Relaxed point defects in Ca2GeO4 (Pbam)

Each is one defect in a periodic cell, named by the atoms that it adds and removes. Nearby atoms may have rearranged, and its site needn't be the most stable one. Unless it was free, the lattice is the bulk crystal's, which may come from another functional.

O in place of one Ge atom (Ca24Ge11O49, charge +3, atomic moments summing to 2.5 μB), loosely relaxed in r2SCAN:
84
Lattice="5.6741 -9.3127 0 5.6741 9.3127 0 5.6741 0 9.3705" pbc="T T T"
O 4.052 -5.165 0.007
O 7.305 -4.191 0.023
Ca 5.239 -3.033 0.021
Ca 8.012 -1.775 0.022
Ca 3.314 1.708 0.012
Ca 6.107 3.017 0.024
O 4.028 4.165 0.011
O 7.301 5.146 0.012
O 4.464 -0.466 0.074
O 6.902 0.442 0.087
Ge 8.507 -4.677 1.55
O 7.836 2.946 1.55
O 7.747 -6.4 1.564
O 3.549 -2.973 1.579
O 9.249 -2.971 1.562
O 6.346 -1.739 1.574
Ge 5.692 -0.009 1.588
O 10.631 1.536 1.575
O 5.009 1.711 1.565
Ge 8.502 4.659 1.556
O 6.535 7.386 1.569
O 10.818 0.149 1.672
O 10.022 -0.369 2.585
O 9.702 -5.154 3.13
O 7.306 -4.191 3.116
Ca 10.93 -3.059 3.128
Ca 5.231 -3.032 3.124
Ca 8.002 -1.783 3.097
O 4.49 -0.45 3.086
O 6.929 0.447 3.099
Ca 3.355 1.75 3.117
Ca 6.11 3.009 3.112
O 9.73 4.134 3.131
O 7.303 5.133 3.125
Ca 6.112 -6.298 3.169
Ca 8.852 1.769 3.182
Ca 8.167 7.657 3.162
O 12.927 0.501 3.917
O 11.981 -1.572 4.637
Ge 5.711 0.011 4.563
O 7.746 -6.359 4.707
Ge 8.507 -4.647 4.684
O 9.238 -2.935 4.656
O 6.36 -1.72 4.657
O 10.631 1.601 4.679
O 4.992 1.712 4.656
O 7.797 2.978 4.713
Ge 8.503 4.667 4.713
O 9.208 6.357 4.693
Ge 11.516 0.106 5.167
O 6.886 0.472 6.05
Ca 8.945 -7.628 6.197
O 9.701 -5.12 6.202
O 7.293 -4.16 6.222
Ca 8.108 -1.676 6.207
O 4.454 -0.483 6.18
Ca 6.084 3.039 6.208
O 7.29 5.167 6.243
Ca 10.917 6.35 6.218
Ca 10.913 -2.963 6.266
Ca 13.774 -1.7 6.303
Ca 8.906 1.669 6.311
Ca 11.746 3.043 6.305
O 9.71 4.183 6.259
O 10.16 -0.468 6.357
O 12.625 0.489 6.574
Ge 5.696 0.059 7.509
O 10.673 -7.577 7.775
Ge 8.515 -4.655 7.791
O 9.23 -2.976 7.797
O 6.441 -1.642 7.792
O 7.77 2.963 7.813
O 13.473 2.978 7.796
Ge 8.508 4.645 7.808
O 9.226 6.34 7.806
O 12.023 -1.722 7.853
O 10.65 1.703 7.856
Ge 11.357 -0.003 8.019
O 7.111 0.354 8.757
O 15.654 -0.559 8.868
Ca 11.771 -6.283 9.332
Ca 8.17 -1.711 9.348
Ca 14.553 1.67 9.277
Ca 10.914 6.338 9.333
